Relaxed structures: P213 CoSi(111) on R-3m MgAl2Se4(0001)

3 cells of CoSi(111) on 7 of MgAl2Se4(0001), with [11-2] along [41-50]; the film is strained by −4.4% and −4.4% in the plane and +3.8% along its normal. The learned potential PET-MAD placed the film on the substrate, for up to three pairs of terminations. DFT then relaxed up to 6 Å on each side of the interface, with the rest of the substrate held and the rest of the film rigid, and the same atoms of each slab alone.

The interface (28 Al, 60 Co, 14 Mg, 56 Se and 60 Si atoms), relaxed in r2SCAN+rVV10:
218
Lattice="-1.9371 10.0654 0 -7.7483 -6.7102 0 0 0 50.4" pbc="T T F"
Se -7.745 -2.251 6.949
Se -3.871 -2.251 6.949
Se -5.808 1.104 6.949
Se -1.934 1.104 6.949
Se -7.745 4.459 6.949
Se -3.871 4.459 6.949
Se -1.934 7.814 6.949
Al -7.746 -4.488 8.009
Al -5.809 -1.133 8.009
Al -1.935 -1.133 8.009
Al -7.746 2.222 8.009
Al -3.872 2.222 8.009
Al -5.809 5.577 8.009
Al -1.935 5.577 8.009
Se -7.747 -4.474 10.293
Se -5.81 -1.119 10.293
Se -1.936 -1.119 10.293
Se -7.748 2.236 10.293
Se -3.873 2.236 10.293
Se -5.81 5.591 10.293
Se -1.936 5.591 10.293
Mg -7.748 -2.237 11.727
Mg -3.874 -2.237 11.727
Mg -5.811 1.118 11.727
Mg -1.937 1.118 11.727
Mg -7.748 4.473 11.727
Mg -3.874 4.473 11.727
Mg -1.937 7.829 11.727
Se -5.811 -3.355 13.159
Se -7.748 0 13.159
Se -3.874 0 13.159
Se 0 0 13.159
Se -5.811 3.355 13.159
Se -1.937 3.355 13.159
Se -3.874 6.71 13.159
Al -5.811 -3.355 15.444
Al -7.748 0 15.444
Al -3.874 0 15.444
Al 0 0 15.444
Al -5.811 3.355 15.444
Al -1.937 3.355 15.444
Al -3.874 6.71 15.444
Se -7.748 -2.237 16.496
Se -3.874 -2.237 16.496
Se -5.811 1.118 16.496
Se -1.937 1.118 16.496
Se -7.748 4.473 16.496
Se -3.874 4.473 16.496
Se -1.937 7.829 16.496
Se -5.811 -3.355 19.814
Se -7.748 0 19.814
Se -3.874 0 19.814
Se 0 0 19.814
Se -5.811 3.355 19.814
Se -1.937 3.355 19.814
Se -3.874 6.71 19.814
Al -7.748 -2.237 20.866
Al -3.874 -2.237 20.866
Al -5.811 1.118 20.866
Al -1.937 1.118 20.866
Al -7.748 4.473 20.866
Al -3.874 4.473 20.866
Al -1.937 7.829 20.866
Se -7.748 -2.237 23.151
Se -3.874 -2.237 23.151
Se -5.811 1.118 23.151
Se -1.937 1.118 23.151
Se -7.748 4.473 23.151
Se -3.874 4.473 23.151
Se -1.937 7.829 23.151
Mg -5.811 -3.355 24.584
Mg -7.748 0 24.584
Mg -3.874 0 24.584
Mg 0 0 24.584
Mg -5.811 3.355 24.584
Mg -1.937 3.355 24.584
Mg -3.874 6.71 24.584
Se -7.748 2.236 25.794
Se -5.796 -1.118 25.874
Se -1.945 -1.133 25.874
Se -5.82 5.605 25.873
Se -7.75 -4.554 26.322
Se -3.939 2.276 26.29
Se -1.872 5.628 26.279
Al -7.753 2.229 28.018
Al -1.962 -1.309 28.115
Al -5.636 -1.046 28.114
Al -5.965 5.698 28.114
Al -1.732 5.729 28.641
Al -7.738 -4.729 28.701
Al -4.096 2.353 28.658
Se -5.808 -3.152 29.208
Se -3.697 -0.092 29.202
Se -7.33 0.222 29.21
Se -6.228 3.599 29.208
Se -4.046 6.599 29.201
Se -1.95 9.564 29.213
Se -1.95 3.373 29.472
Co -1.055 2.194 31.311
Co -3.372 3.178 31.327
Co -1.367 4.686 31.338
Co -5.344 -2.447 31.376
Co -3.311 -0.857 31.373
Co -6.918 0.993 31.414
Co -9.227 2.133 31.415
Co -7.085 3.566 31.414
Co -4.885 6.651 31.374
Si -7.14 -5.765 31.989
Si -8.87 0.047 32.006
Si -5.287 2.353 31.998
Si -7.257 -3.192 32.059
Si -5.258 -0.248 32.065
Si -2.998 1.174 32.062
Si -3.289 5.368 32.07
Si -6.837 5.626 32.062
Si -3.387 8.036 32.065
Co -7.133 -1.136 32.866
Co -1.282 0.038 32.862
Co -5.133 4.448 32.866
Si -3.869 -2.239 33.09
Si -7.745 2.234 33.102
Si -1.934 3.349 33.117
Co -7.9 -4.611 33.876
Co -5.847 -3.15 33.888
Co -3.671 -0.073 33.888
Co -5.979 0.964 33.885
Co -3.909 2.435 33.884
Co -7.531 4.4 33.885
Co -1.739 5.518 33.886
Co -4.032 6.569 33.89
Co -1.98 8.048 33.89
Si -7.789 -2.442 34.718
Si -1.979 -1.317 34.714
Si -5.617 -1.062 34.714
Si -7.908 0.132 34.715
Si -2.085 1.253 34.716
Si -5.845 3.143 34.715
Si -9.484 3.425 34.714
Si -3.675 4.531 34.719
Si -5.955 5.724 34.714
Co -7.746 2.234 35.448
Co -3.871 -2.241 35.456
Co -1.933 3.35 35.463
Si -6.452 -4.477 35.694
Si -4.516 1.112 35.694
Si -2.581 6.707 35.696
Co -6.258 -2.33 36.518
Co -8.567 -1.247 36.519
Co -2.754 -0.129 36.518
Co -6.475 0.21 36.517
Co -0.663 1.33 36.518
Co -4.32 3.26 36.52
Co -6.628 4.343 36.517
Co -4.538 5.801 36.519
Co -2.382 8.855 36.517
Si -4.549 -3.56 37.343
Si -8.2 -3.287 37.344
Si -4.674 -0.993 37.343
Si -8.423 0.913 37.343
Si -2.612 2.032 37.343
Si -6.263 2.305 37.344
Si -8.548 3.481 37.343
Si -2.737 4.599 37.343
Si -4.325 7.897 37.344
Co -6.453 -4.477 38.077
Co -4.516 1.115 38.077
Co -2.579 6.707 38.077
Si -7.1 -1.122 38.313
Si -1.288 -0.004 38.313
Si -5.163 4.47 38.313
Co -5.333 -2.372 39.135
Co -3.253 -0.909 39.136
Co -6.9 1.031 39.135
Co -9.207 2.102 39.135
Co -1.089 2.149 39.135
Co -3.396 3.22 39.135
Co -7.127 3.565 39.136
Co -1.316 4.683 39.136
Co -4.963 6.623 39.135
Si -7.129 -5.798 39.946
Si -7.259 -3.23 39.947
Si -5.192 -0.207 39.946
Si -8.843 0.072 39.948
Si -3.031 1.19 39.948
Si -5.322 2.362 39.947
Si -3.255 5.385 39.946
Si -6.906 5.664 39.948
Si -3.385 7.954 39.947
Co -7.098 -1.122 40.627
Co -1.286 -0.004 40.627
Co -5.16 4.469 40.627
Si -3.871 -2.24 40.928
Si -7.745 2.234 40.928
Si -1.934 3.352 40.928
Co -7.891 -4.646 41.727
Co -5.881 -3.147 41.73
Co -3.65 -0.045 41.729
Co -5.954 0.945 41.727
Co -3.944 2.444 41.73
Co -7.524 4.429 41.729
Co -1.713 5.547 41.729
Co -4.017 6.537 41.727
Co -2.007 8.036 41.73
Si -7.867 0.111 42.649
Si -2.055 1.229 42.649
Si -5.929 5.702 42.649
Si -7.781 -2.402 42.653
Si -1.97 -1.283 42.653
Si -5.644 -1.072 42.65
Si -5.844 3.19 42.653
Si -9.518 3.401 42.65
Si -3.707 4.52 42.65
Co -3.869 -2.241 43.104
Co -7.743 2.232 43.104
Co -1.931 3.351 43.104
Si -6.459 -4.472 43.562
Si -4.522 1.12 43.562
Si -2.585 6.711 43.562

The strained slab of P213 CoSi(111) alone (60 Co and 60 Si atoms), relaxed in r2SCAN+rVV10:
120
Lattice="-1.9371 10.0654 0 -7.7483 -6.7102 0 0 0 25.6" pbc="T T F"
Co -5.271 -2.369 6.733
Co -3.282 -0.963 6.732
Co -6.934 1.086 6.73
Co -9.145 2.105 6.733
Co -1.122 2.204 6.73
Co -3.334 3.223 6.733
Co -7.156 3.51 6.732
Co -1.345 4.629 6.732
Co -4.996 6.678 6.73
Si -7.18 -5.773 7.227
Si -7.213 -3.199 7.226
Si -5.243 -0.181 7.227
Si -8.841 0.016 7.226
Si -3.03 1.134 7.226
Si -5.276 2.393 7.226
Si -3.306 5.411 7.227
Si -6.904 5.608 7.226
Si -3.339 7.984 7.226
Co -7.1 -1.122 8.119
Co -1.289 -0.003 8.119
Co -5.163 4.47 8.119
Si -3.871 -2.24 8.428
Si -7.745 2.234 8.428
Si -1.934 3.352 8.428
Co -7.898 -4.628 9.169
Co -5.863 -3.149 9.171
Co -3.664 -0.059 9.168
Co -5.961 0.963 9.169
Co -3.926 2.442 9.171
Co -7.538 4.414 9.168
Co -1.726 5.533 9.168
Co -4.024 6.555 9.169
Co -1.989 8.034 9.171
Si -7.79 -2.44 9.971
Si -1.979 -1.321 9.971
Si -5.613 -1.06 9.972
Si -7.897 0.135 9.972
Si -2.085 1.253 9.972
Si -5.853 3.152 9.971
Si -9.487 3.413 9.972
Si -3.676 4.532 9.972
Si -5.959 5.727 9.972
Co -3.871 -2.24 10.742
Co -7.745 2.233 10.742
Co -1.934 3.352 10.742
Si -6.453 -4.478 10.964
Si -4.516 1.114 10.964
Si -2.579 6.706 10.964
Co -6.255 -2.328 11.787
Co -8.564 -1.25 11.787
Co -2.753 -0.132 11.787
Co -6.477 0.211 11.786
Co -0.666 1.329 11.786
Co -4.318 3.264 11.787
Co -6.627 4.342 11.787
Co -4.54 5.803 11.786
Co -2.381 8.856 11.787
Si -4.549 -3.56 12.611
Si -8.199 -3.287 12.612
Si -4.674 -0.992 12.611
Si -8.423 0.914 12.611
Si -2.612 2.032 12.611
Si -6.262 2.305 12.612
Si -8.548 3.481 12.611
Si -2.737 4.6 12.611
Si -4.325 7.897 12.612
Co -6.453 -4.477 13.345
Co -4.516 1.115 13.345
Co -2.579 6.707 13.345
Si -7.099 -1.122 13.581
Si -1.288 -0.003 13.581
Si -5.162 4.47 13.581
Co -5.333 -2.372 14.403
Co -3.253 -0.909 14.404
Co -6.9 1.031 14.403
Co -9.207 2.102 14.403
Co -1.088 2.149 14.403
Co -3.396 3.22 14.403
Co -7.127 3.565 14.404
Co -1.316 4.683 14.404
Co -4.963 6.623 14.403
Si -7.129 -5.798 15.214
Si -7.259 -3.23 15.215
Si -5.192 -0.206 15.214
Si -8.842 0.072 15.216
Si -3.031 1.19 15.216
Si -5.322 2.362 15.215
Si -3.255 5.386 15.214
Si -6.905 5.664 15.216
Si -3.385 7.954 15.215
Co -7.097 -1.122 15.895
Co -1.286 -0.004 15.895
Co -5.16 4.47 15.895
Si -3.871 -2.24 16.197
Si -7.745 2.234 16.197
Si -1.934 3.352 16.197
Co -7.891 -4.646 16.995
Co -5.881 -3.147 16.998
Co -3.649 -0.045 16.997
Co -5.954 0.945 16.995
Co -3.944 2.445 16.998
Co -7.524 4.429 16.997
Co -1.712 5.547 16.997
Co -4.016 6.537 16.995
Co -2.007 8.036 16.998
Si -7.781 -2.401 17.921
Si -1.97 -1.283 17.921
Si -5.644 -1.072 17.918
Si -7.866 0.111 17.917
Si -2.055 1.229 17.917
Si -5.844 3.19 17.921
Si -9.518 3.402 17.918
Si -3.707 4.52 17.918
Si -5.929 5.703 17.917
Co -3.868 -2.241 18.372
Co -7.742 2.232 18.372
Co -1.931 3.351 18.372
Si -6.459 -4.472 18.83
Si -4.522 1.12 18.83
Si -2.585 6.712 18.83

The interface (28 Al, 60 Co, 14 Mg, 56 Se and 60 Si atoms), relaxed in r2SCAN+rVV10:
218
Lattice="-1.9371 10.0654 0 -7.7483 -6.7102 0 0 0 50.4" pbc="T T F"
Se -7.745 -2.251 6.768
Se -3.871 -2.251 6.768
Se -5.808 1.104 6.768
Se -1.934 1.104 6.768
Se -7.745 4.459 6.768
Se -3.871 4.459 6.768
Se -1.934 7.814 6.768
Al -7.746 -4.488 7.827
Al -5.809 -1.133 7.827
Al -1.935 -1.133 7.827
Al -7.746 2.222 7.827
Al -3.872 2.222 7.827
Al -5.809 5.577 7.827
Al -1.935 5.577 7.827
Se -7.747 -4.474 10.111
Se -5.81 -1.119 10.111
Se -1.936 -1.119 10.111
Se -7.748 2.236 10.111
Se -3.873 2.236 10.111
Se -5.81 5.591 10.111
Se -1.936 5.591 10.111
Mg -7.748 -2.237 11.545
Mg -3.874 -2.237 11.545
Mg -5.811 1.118 11.545
Mg -1.937 1.118 11.545
Mg -7.748 4.473 11.545
Mg -3.874 4.473 11.545
Mg -1.937 7.829 11.545
Se -5.811 -3.355 12.977
Se -7.748 0 12.977
Se -3.874 0 12.977
Se 0 0 12.977
Se -5.811 3.355 12.977
Se -1.937 3.355 12.977
Se -3.874 6.71 12.977
Al -5.811 -3.355 15.262
Al -7.748 0 15.262
Al -3.874 0 15.262
Al 0 0 15.262
Al -5.811 3.355 15.262
Al -1.937 3.355 15.262
Al -3.874 6.71 15.262
Se -7.748 -2.237 16.314
Se -3.874 -2.237 16.314
Se -5.811 1.118 16.314
Se -1.937 1.118 16.314
Se -7.748 4.473 16.314
Se -3.874 4.473 16.314
Se -1.937 7.829 16.314
Se -5.811 -3.355 19.632
Se -7.748 0 19.632
Se -3.874 0 19.632
Se 0 0 19.632
Se -5.811 3.355 19.632
Se -1.937 3.355 19.632
Se -3.874 6.71 19.632
Al -7.748 -2.237 20.684
Al -3.874 -2.237 20.684
Al -5.811 1.118 20.684
Al -1.937 1.118 20.684
Al -7.748 4.473 20.684
Al -3.874 4.473 20.684
Al -1.937 7.829 20.684
Se -7.748 -2.237 22.969
Se -3.874 -2.237 22.969
Se -5.811 1.118 22.969
Se -1.937 1.118 22.969
Se -7.748 4.473 22.969
Se -3.874 4.473 22.969
Se -1.937 7.829 22.969
Mg -5.811 -3.355 24.402
Mg -7.748 0 24.402
Mg -3.874 0 24.402
Mg 0 0 24.402
Mg -5.811 3.355 24.402
Mg -1.937 3.355 24.402
Mg -3.874 6.71 24.402
Se -7.763 2.248 25.741
Se -3.876 2.218 25.741
Se -5.794 5.599 25.741
Se -7.727 -4.486 25.828
Se -5.811 -1.094 25.827
Se -1.959 5.58 25.829
Se -1.936 -1.117 26.167
Al -7.841 2.199 28.002
Al -3.792 2.171 28.002
Al -5.795 5.693 28.002
Al -7.632 -4.455 28.112
Al -5.886 -1.029 28.111
Al -1.976 5.482 28.114
Al -1.936 -1.118 28.545
Se -5.808 3.355 28.78
Se -5.713 -3.278 29.083
Se -7.864 0.046 29.083
Se -1.916 3.23 29.082
Se -4.102 0.155 29.3
Se -9.432 3.472 29.302
Se -3.895 6.436 29.301
Si -1.936 -1.115 31.092
Si -7.748 -2.232 31.293
Si -5.809 3.357 31.274
Co -3.771 0.095 31.834
Co -9.655 3.222 31.828
Co -4.005 6.755 31.824
Co -5.994 1.21 32.04
Co -3.861 4.272 32.043
Co -7.577 4.588 32.041
Co -7.888 -4.39 32.112
Co -5.814 -1.278 32.116
Co -1.797 5.674 32.115
Si -3.804 -2.073 32.538
Si -1.83 0.98 32.538
Si -2.112 7.81 32.535
Si -4.047 2.173 32.625
Si -7.718 2.423 32.626
Si -5.666 5.479 32.627
Si -5.966 -3.391 32.685
Si -7.64 -0.112 32.691
Si -1.891 3.509 32.684
Co -1.936 -1.115 33.446
Co -7.747 -2.235 33.594
Co -5.809 3.357 33.58
Si -7.096 -5.627 33.775
Si -5.136 0.03 33.777
Si -3.268 5.609 33.776
Co -3.17 0.915 34.502
Co -9.249 2.291 34.496
Co -5.017 6.867 34.503
Co -5.365 -2.157 34.559
Co -6.955 1.274 34.566
Co -1.124 2.375 34.562
Co -3.436 3.411 34.561
Co -7.046 5.39 34.562
Co -1.26 6.5 34.563
Si -6.935 -3.495 35.392
Si -3.414 -1.177 35.354
Si -7.064 -0.901 35.39
Si -1.252 0.194 35.353
Si -5.006 2.099 35.384
Si -7.305 3.291 35.382
Si -1.5 4.402 35.391
Si -5.125 4.685 35.383
Si -3.083 7.703 35.355
Co -7.106 -5.6 36.107
Co -5.157 0.007 36.107
Co -3.238 5.602 36.108
Si -4.511 -3.344 36.347
Si -8.408 1.126 36.346
Si -2.581 2.226 36.346
Co -6.281 -2.102 37.186
Co -8.599 -1.029 37.187
Co -2.788 0.089 37.187
Co -6.431 2.021 37.186
Co -0.62 3.139 37.186
Co -4.344 3.49 37.186
Co -6.662 4.563 37.187
Co -4.494 7.613 37.186
Co -2.407 9.082 37.186
Si -6.425 -4.269 38
Si -4.363 -1.245 38
Si -6.649 -0.069 37.999
Si -0.838 1.049 37.999
Si -4.488 1.322 38
Si -8.237 3.229 38
Si -2.426 4.347 38
Si -4.712 5.523 37.999
Si -2.551 6.914 38
Co -4.521 -3.352 38.708
Co -8.395 1.122 38.708
Co -2.584 2.24 38.708
Si -7.75 -2.235 38.969
Si -1.939 -1.116 38.969
Si -5.813 3.357 38.969
Co -7.947 -4.39 39.783
Co -5.784 -1.328 39.781
Co -3.705 0.133 39.782
Co -6.01 1.202 39.783
Co -3.847 4.264 39.781
Co -7.579 4.606 39.782
Co -1.768 5.725 39.782
Co -4.073 6.794 39.783
Co -1.91 9.856 39.781
Si -6.001 -3.425 40.608
Si -3.844 -2.032 40.609
Si -7.591 -0.123 40.608
Si -1.78 0.995 40.608
Si -4.064 2.167 40.608
Si -7.718 2.442 40.609
Si -1.907 3.56 40.609
Si -5.654 5.469 40.608
Si -2.127 7.758 40.608
Co -7.748 -2.234 41.275
Co -1.937 -1.115 41.275
Co -5.811 3.358 41.275
Si -7.105 -5.589 41.578
Si -5.168 0.003 41.578
Si -3.23 5.595 41.578
Co -5.383 -2.178 42.363
Co -8.982 -0.212 42.361
Co -3.171 0.906 42.361
Co -6.946 1.282 42.363
Co -9.257 2.296 42.363
Co -1.135 2.4 42.363
Co -3.446 3.414 42.363
Co -7.045 5.38 42.361
Co -5.009 6.874 42.363
Si -6.929 -3.478 43.273
Si -3.428 -1.202 43.269
Si -7.082 -0.899 43.267
Si -1.271 0.22 43.267
Si -4.991 2.114 43.273
Si -7.302 3.271 43.269
Si -1.491 4.39 43.269
Si -5.145 4.693 43.267
Si -3.054 7.705 43.273
Co -7.105 -5.589 43.752
Co -5.168 0.003 43.752
Co -3.231 5.595 43.752

The strained slab of P213 CoSi(111) alone (60 Co and 60 Si atoms), relaxed in r2SCAN+rVV10:
120
Lattice="-1.9371 10.0654 0 -7.7483 -6.7102 0 0 0 25.6" pbc="T T F"
Si -7.744 -2.232 6.452
Si -1.933 -1.114 6.452
Si -5.807 3.359 6.452
Co -3.744 0.089 7.349
Co -7.618 4.563 7.349
Co -1.807 5.681 7.349
Co -7.89 -4.403 7.357
Co -5.797 -1.273 7.352
Co -5.953 1.189 7.357
Co -3.86 4.319 7.352
Co -4.016 6.781 7.357
Co -1.923 9.911 7.352
Si -5.979 -3.386 7.895
Si -3.815 -2.072 7.899
Si -7.636 -0.129 7.896
Si -1.825 0.989 7.896
Si -4.042 2.206 7.895
Si -7.689 2.402 7.899
Si -1.878 3.52 7.899
Si -5.699 5.463 7.896
Si -2.105 7.798 7.895
Co -7.746 -2.234 8.832
Co -1.934 -1.116 8.832
Co -5.808 3.358 8.832
Si -7.101 -5.589 9.107
Si -5.164 0.003 9.107
Si -3.227 5.595 9.107
Co -5.376 -2.177 9.835
Co -8.983 -0.211 9.838
Co -3.172 0.908 9.838
Co -6.944 1.277 9.843
Co -9.25 2.296 9.835
Co -1.132 2.396 9.843
Co -3.439 3.415 9.835
Co -7.046 5.381 9.838
Co -5.006 6.869 9.843
Si -6.941 -3.49 10.681
Si -3.426 -1.183 10.68
Si -7.062 -0.91 10.679
Si -1.25 0.208 10.679
Si -5.004 2.102 10.681
Si -7.3 3.29 10.68
Si -1.488 4.409 10.68
Si -5.125 4.682 10.679
Si -3.067 7.694 10.681
Co -7.102 -5.589 11.419
Co -5.165 0.003 11.419
Co -3.228 5.595 11.419
Si -4.52 -3.354 11.646
Si -8.395 1.119 11.646
Si -2.583 2.238 11.646
Co -6.279 -2.103 12.49
Co -8.597 -1.03 12.491
Co -2.786 0.088 12.491
Co -6.43 2.02 12.491
Co -0.619 3.138 12.491
Co -4.342 3.489 12.49
Co -6.66 4.561 12.491
Co -4.493 7.612 12.491
Co -2.405 9.08 12.49
Si -6.424 -4.271 13.304
Si -4.362 -1.246 13.304
Si -6.648 -0.071 13.303
Si -0.837 1.048 13.303
Si -4.487 1.321 13.304
Si -8.236 3.228 13.304
Si -2.425 4.346 13.304
Si -4.711 5.521 13.303
Si -2.549 6.913 13.304
Co -4.519 -3.353 14.013
Co -8.393 1.121 14.013
Co -2.582 2.239 14.013
Si -7.748 -2.236 14.274
Si -1.937 -1.118 14.274
Si -5.811 3.356 14.274
Co -7.946 -4.391 15.087
Co -5.782 -1.33 15.086
Co -3.703 0.132 15.086
Co -6.009 1.201 15.087
Co -3.845 4.262 15.086
Co -7.578 4.605 15.086
Co -1.766 5.723 15.086
Co -4.072 6.793 15.087
Co -1.908 9.854 15.086
Si -5.999 -3.427 15.912
Si -3.843 -2.033 15.914
Si -7.59 -0.125 15.912
Si -1.778 0.994 15.912
Si -4.062 2.165 15.912
Si -7.717 2.44 15.914
Si -1.906 3.559 15.914
Si -5.653 5.467 15.912
Si -2.125 7.757 15.912
Co -7.747 -2.235 16.58
Co -1.935 -1.117 16.58
Co -5.809 3.357 16.58
Si -7.103 -5.59 16.882
Si -5.166 0.002 16.882
Si -3.229 5.593 16.882
Co -5.381 -2.179 17.667
Co -8.981 -0.214 17.666
Co -3.17 0.905 17.666
Co -6.945 1.28 17.667
Co -9.255 2.295 17.667
Co -1.133 2.399 17.667
Co -3.444 3.413 17.667
Co -7.044 5.378 17.666
Co -5.008 6.872 17.667
Si -6.927 -3.48 18.577
Si -3.426 -1.204 18.573
Si -7.08 -0.9 18.571
Si -1.269 0.218 18.571
Si -4.99 2.112 18.577
Si -7.301 3.27 18.573
Si -1.489 4.388 18.573
Si -5.143 4.692 18.571
Si -3.053 7.704 18.577
Co -7.104 -5.591 19.056
Co -5.167 0.001 19.056
Co -3.229 5.593 19.056
